Relaxed surfaces of Sc2Ru5AlSi2 (P4/mbm)

Miller indices refer to the conventional cell with roughly a = 9.7 Å, c = 3.2 Å. A slab's termination, or an adsorbate's site, needn't be the most stable one. Unless it was free, the lattice is the bulk crystal's, which may come from another functional.

A (001) slab (6 Al, 30 Ru, 12 Sc and 12 Si atoms), relaxed in r2SCAN with the first 30 atoms held:
60
Lattice="9.6731 0 0 0 9.6731 0 0 0 22.7925" pbc="T T F"
Si 6.033 1.197 6.072
Si 1.197 3.64 6.072
Si 8.476 6.033 6.072
Si 3.64 8.476 6.072
Sc 3.165 1.672 6.338
Sc 8.002 3.165 6.338
Sc 1.672 6.508 6.338
Sc 6.508 8.002 6.338
Al 0 0 6.541
Al 4.837 4.837 6.541
Ru 7.641 0.676 7.719
Ru 0.676 2.032 7.719
Ru 5.512 2.805 7.719
Ru 2.805 4.161 7.719
Ru 6.868 5.512 7.719
Ru 4.161 6.868 7.719
Ru 8.997 7.641 7.719
Ru 2.032 8.997 7.719
Ru 4.837 0 7.767
Ru 0 4.837 7.767
Al 0 0 9.357
Si 6.092 1.255 9.357
Sc 3.178 1.659 9.357
Sc 8.014 3.178 9.357
Si 1.255 3.581 9.357
Al 4.837 4.837 9.357
Si 8.418 6.092 9.357
Sc 1.659 6.495 9.357
Sc 6.495 8.014 9.357
Si 3.581 8.418 9.357
Ru 7.652 0.686 10.936
Ru 0.686 2.021 10.936
Ru 5.522 2.815 10.936
Ru 2.815 4.151 10.936
Ru 6.858 5.522 10.936
Ru 4.151 6.858 10.936
Ru 8.987 7.652 10.936
Ru 2.021 8.987 10.936
Ru 4.837 0 10.985
Ru 0 4.837 10.985
Al 0 0 12.125
Al 4.837 4.837 12.125
Sc 3.212 1.625 12.524
Sc 8.048 3.212 12.524
Sc 1.625 6.461 12.524
Sc 6.461 8.048 12.524
Si 6.1 1.263 12.648
Si 1.263 3.574 12.648
Si 8.41 6.1 12.648
Si 3.574 8.41 12.648
Ru 7.988 0.499 13.869
Ru 0.499 1.685 13.869
Ru 5.336 3.151 13.869
Ru 3.151 4.337 13.869
Ru 6.522 5.336 13.869
Ru 4.337 6.522 13.869
Ru 9.174 7.988 13.869
Ru 1.685 9.174 13.869
Ru 4.837 0 14.052
Ru 0 4.837 14.052

A (001) slab (6 Al, 30 Ru, 12 Sc and 12 Si atoms), relaxed in r2SCAN with the first 30 atoms held:
60
Lattice="9.6731 0 0 0 9.6731 0 0 0 22.7925" pbc="T T F"
Ru 4.837 0 6.279
Ru 0 4.837 6.279
Ru 7.974 0.51 6.419
Ru 0.51 1.699 6.419
Ru 5.347 3.138 6.419
Ru 3.138 4.326 6.419
Ru 6.535 5.347 6.419
Ru 4.326 6.535 6.419
Ru 9.163 7.974 6.419
Ru 1.699 9.163 6.419
Si 6.106 1.27 7.682
Si 1.27 3.567 7.682
Si 8.403 6.106 7.682
Si 3.567 8.403 7.682
Sc 3.216 1.62 7.767
Sc 8.053 3.216 7.767
Sc 1.62 6.457 7.767
Sc 6.457 8.053 7.767
Al 0 0 8.117
Al 4.837 4.837 8.117
Ru 4.837 0 9.357
Ru 7.702 0.672 9.357
Ru 0.672 1.971 9.357
Ru 5.508 2.866 9.357
Ru 2.866 4.165 9.357
Ru 0 4.837 9.357
Ru 6.807 5.508 9.357
Ru 4.165 6.807 9.357
Ru 9.001 7.702 9.357
Ru 1.971 9.001 9.357
Si 6.072 1.235 10.931
Sc 3.167 1.669 10.898
Sc 8.004 3.167 10.898
Si 1.235 3.601 10.931
Si 8.438 6.072 10.931
Sc 1.669 6.506 10.898
Sc 6.506 8.004 10.898
Si 3.601 8.438 10.931
Al 0 0 10.997
Al 4.837 4.837 10.997
Ru 4.837 0 12.527
Ru 0 4.837 12.527
Ru 7.637 0.675 12.57
Ru 0.675 2.036 12.57
Ru 5.511 2.801 12.57
Ru 2.801 4.162 12.57
Ru 6.872 5.511 12.57
Ru 4.162 6.872 12.57
Ru 8.999 7.637 12.57
Ru 2.036 8.999 12.57
Al 0 0 13.757
Al 4.837 4.837 13.757
Sc 3.161 1.675 13.938
Sc 7.998 3.161 13.938
Sc 1.675 6.512 13.938
Sc 6.512 7.998 13.938
Si 6.032 1.195 14.221
Si 1.195 3.642 14.221
Si 8.478 6.032 14.221
Si 3.642 8.478 14.221

A (001) slab with H2O added as an adsorbate (6 Al, 2 H, 1 O, 30 Ru, 12 Sc and 12 Si atoms), relaxed in r2SCAN with the first 30 atoms held:
63
Lattice="9.6731 0 0 0 9.6731 0 0 0 22.7925" pbc="T T F"
Si 6.033 1.197 6.072
Si 1.197 3.64 6.072
Si 8.476 6.033 6.072
Si 3.64 8.476 6.072
Sc 3.165 1.672 6.338
Sc 8.002 3.165 6.338
Sc 1.672 6.508 6.338
Sc 6.508 8.002 6.338
Al 0 0 6.541
Al 4.837 4.837 6.541
Ru 7.641 0.676 7.719
Ru 0.676 2.032 7.719
Ru 5.512 2.805 7.719
Ru 2.805 4.161 7.719
Ru 6.868 5.512 7.719
Ru 4.161 6.868 7.719
Ru 8.997 7.641 7.719
Ru 2.032 8.997 7.719
Ru 4.837 0 7.767
Ru 0 4.837 7.767
Al 0 0 9.357
Si 6.092 1.255 9.357
Sc 3.178 1.659 9.357
Sc 8.014 3.178 9.357
Si 1.255 3.581 9.357
Al 4.837 4.837 9.357
Si 8.418 6.092 9.357
Sc 1.659 6.495 9.357
Sc 6.495 8.014 9.357
Si 3.581 8.418 9.357
Ru 7.654 0.689 10.936
Ru 0.685 2.022 10.935
Ru 5.523 2.816 10.935
Ru 2.815 4.151 10.935
Ru 6.857 5.526 10.937
Ru 4.148 6.855 10.936
Ru 8.983 7.653 10.937
Ru 2.021 8.986 10.935
Ru 9.672 4.838 10.983
Ru 4.84 9.67 10.991
Al -0.001 -0.001 12.122
Al 4.837 4.838 12.122
Sc 3.213 1.624 12.52
Sc 8.041 3.215 12.522
Sc 1.621 6.468 12.522
Sc 6.456 8.053 12.536
Si 6.093 1.254 12.649
Si 1.262 3.574 12.647
Si 3.583 8.416 12.649
Si 8.407 6.102 12.654
Ru 8.004 0.528 13.871
Ru 0.512 1.68 13.87
Ru 5.338 3.156 13.869
Ru 3.156 4.325 13.87
Ru 6.511 5.339 13.873
Ru 4.309 6.506 13.871
Ru 9.171 7.998 13.873
Ru 1.68 9.172 13.869
Ru 0.001 4.836 14.048
Ru 4.787 0.05 14.082
O 4.603 0.234 16.249
H 3.655 0.09 16.391
H 4.746 1.182 16.391

A (001) slab with H2O added as an adsorbate (6 Al, 2 H, 1 O, 30 Ru, 12 Sc and 12 Si atoms), relaxed in r2SCAN with the first 30 atoms held:
63
Lattice="9.6731 0 0 0 9.6731 0 0 0 22.7925" pbc="T T F"
Ru 4.837 0 6.279
Ru 0 4.837 6.279
Ru 7.974 0.51 6.419
Ru 0.51 1.699 6.419
Ru 5.347 3.138 6.419
Ru 3.138 4.326 6.419
Ru 6.535 5.347 6.419
Ru 4.326 6.535 6.419
Ru 9.163 7.974 6.419
Ru 1.699 9.163 6.419
Si 6.106 1.27 7.682
Si 1.27 3.567 7.682
Si 8.403 6.106 7.682
Si 3.567 8.403 7.682
Sc 3.216 1.62 7.767
Sc 8.053 3.216 7.767
Sc 1.62 6.457 7.767
Sc 6.457 8.053 7.767
Al 0 0 8.117
Al 4.837 4.837 8.117
Ru 4.837 0 9.357
Ru 7.702 0.672 9.357
Ru 0.672 1.971 9.357
Ru 5.508 2.866 9.357
Ru 2.866 4.165 9.357
Ru 0 4.837 9.357
Ru 6.807 5.508 9.357
Ru 4.165 6.807 9.357
Ru 9.001 7.702 9.357
Ru 1.971 9.001 9.357
Si 6.065 1.232 10.933
Sc 3.166 1.667 10.919
Sc 8.002 3.166 10.894
Si 1.239 3.599 10.933
Si 8.435 6.073 10.927
Sc 1.669 6.508 10.897
Sc 6.503 8.002 10.897
Si 3.603 8.44 10.934
Al 0.012 0 10.996
Al 4.835 4.833 10.998
Ru 9.669 4.838 12.51
Ru 4.84 9.666 12.546
Ru 7.647 0.668 12.551
Ru 0.673 2.041 12.577
Ru 5.517 2.802 12.569
Ru 2.794 4.169 12.579
Ru 6.873 5.512 12.567
Ru 4.166 6.869 12.563
Ru 9 7.635 12.565
Ru 2.045 8.994 12.577
Al 0.007 9.67 13.749
Al 4.836 4.836 13.758
Sc 8.004 3.169 13.934
Sc 1.672 6.513 13.934
Sc 6.516 7.988 13.934
Sc 3.166 1.693 13.996
Si 6.061 1.195 14.199
Si 1.167 3.669 14.232
Si 8.487 6.024 14.222
Si 3.647 8.45 14.239
O 2.943 1.54 16.227
H 2.95 0.605 16.486
H 2.095 1.921 16.5

A (001) slab with NH3 added as an adsorbate (6 Al, 3 H, 1 N, 30 Ru, 12 Sc and 12 Si atoms), relaxed in r2SCAN with the first 30 atoms held:
64
Lattice="9.6731 0 0 0 9.6731 0 0 0 22.7925" pbc="T T F"
Si 6.033 1.197 6.072
Si 1.197 3.64 6.072
Si 8.476 6.033 6.072
Si 3.64 8.476 6.072
Sc 3.165 1.672 6.338
Sc 8.002 3.165 6.338
Sc 1.672 6.508 6.338
Sc 6.508 8.002 6.338
Al 0 0 6.541
Al 4.837 4.837 6.541
Ru 7.641 0.676 7.719
Ru 0.676 2.032 7.719
Ru 5.512 2.805 7.719
Ru 2.805 4.161 7.719
Ru 6.868 5.512 7.719
Ru 4.161 6.868 7.719
Ru 8.997 7.641 7.719
Ru 2.032 8.997 7.719
Ru 4.837 0 7.767
Ru 0 4.837 7.767
Al 0 0 9.357
Si 6.092 1.255 9.357
Sc 3.178 1.659 9.357
Sc 8.014 3.178 9.357
Si 1.255 3.581 9.357
Al 4.837 4.837 9.357
Si 8.418 6.092 9.357
Sc 1.659 6.495 9.357
Sc 6.495 8.014 9.357
Si 3.581 8.418 9.357
Ru 7.654 0.689 10.935
Ru 0.689 2.021 10.936
Ru 5.525 2.817 10.935
Ru 2.816 4.148 10.936
Ru 6.858 5.525 10.936
Ru 4.148 6.856 10.936
Ru 8.985 7.652 10.936
Ru 2.02 8.985 10.936
Ru 4.836 0.001 10.99
Ru 0 4.836 10.982
Al -0.001 0 12.12
Al 4.836 4.837 12.12
Sc 3.217 1.621 12.533
Sc 8.047 3.21 12.523
Sc 1.627 6.463 12.523
Sc 6.458 8.053 12.53
Si 6.091 1.255 12.651
Si 1.266 3.571 12.651
Si 8.409 6.101 12.651
Si 3.582 8.419 12.651
Ru 8.001 0.511 13.87
Ru 0.506 1.675 13.871
Ru 5.349 3.166 13.869
Ru 3.161 4.331 13.872
Ru 6.513 5.343 13.871
Ru 4.327 6.508 13.87
Ru 9.167 7.997 13.872
Ru 1.67 9.162 13.869
Ru 0.001 4.837 14.047
Ru 4.84 9.67 14.092
N 4.853 9.658 16.234
H 5.259 0.841 16.593
H 5.399 8.872 16.571
H 3.907 9.572 16.59

A (001) slab with NH3 added as an adsorbate (6 Al, 3 H, 1 N, 30 Ru, 12 Sc and 12 Si atoms), relaxed in r2SCAN with the first 30 atoms held:
64
Lattice="9.6731 0 0 0 9.6731 0 0 0 22.7925" pbc="T T F"
Ru 4.837 0 6.279
Ru 0 4.837 6.279
Ru 7.974 0.51 6.419
Ru 0.51 1.699 6.419
Ru 5.347 3.138 6.419
Ru 3.138 4.326 6.419
Ru 6.535 5.347 6.419
Ru 4.326 6.535 6.419
Ru 9.163 7.974 6.419
Ru 1.699 9.163 6.419
Si 6.106 1.27 7.682
Si 1.27 3.567 7.682
Si 8.403 6.106 7.682
Si 3.567 8.403 7.682
Sc 3.216 1.62 7.767
Sc 8.053 3.216 7.767
Sc 1.62 6.457 7.767
Sc 6.457 8.053 7.767
Al 0 0 8.117
Al 4.837 4.837 8.117
Ru 4.837 0 9.357
Ru 7.702 0.672 9.357
Ru 0.672 1.971 9.357
Ru 5.508 2.866 9.357
Ru 2.866 4.165 9.357
Ru 0 4.837 9.357
Ru 6.807 5.508 9.357
Ru 4.165 6.807 9.357
Ru 9.001 7.702 9.357
Ru 1.971 9.001 9.357
Si 6.075 1.239 10.925
Sc 3.168 1.673 10.894
Sc 8.005 3.169 10.896
Si 1.233 3.607 10.933
Si 8.444 6.07 10.933
Sc 1.668 6.505 10.922
Sc 6.509 8.005 10.893
Si 3.598 8.434 10.932
Al 4.825 4.835 10.996
Al 9.672 9.662 10.996
Ru 4.84 0.004 12.504
Ru 9.666 4.83 12.547
Ru 7.634 0.675 12.567
Ru 0.668 2.026 12.552
Ru 5.51 2.797 12.567
Ru 2.794 4.156 12.577
Ru 6.862 5.504 12.55
Ru 4.17 6.879 12.577
Ru 8.991 7.631 12.577
Ru 2.042 9.006 12.577
Al 4.832 4.833 13.751
Al 9.669 9.669 13.752
Sc 3.168 1.673 13.93
Sc 7.988 3.15 13.932
Sc 6.511 8.007 13.93
Sc 1.681 6.523 14.002
Si 6.019 1.183 14.23
Si 1.184 3.606 14.217
Si 8.439 6.02 14.216
Si 3.674 8.51 14.221
N 1.656 6.532 16.33
H 1.021 5.822 16.684
H 2.579 6.355 16.713
H 1.352 7.433 16.686
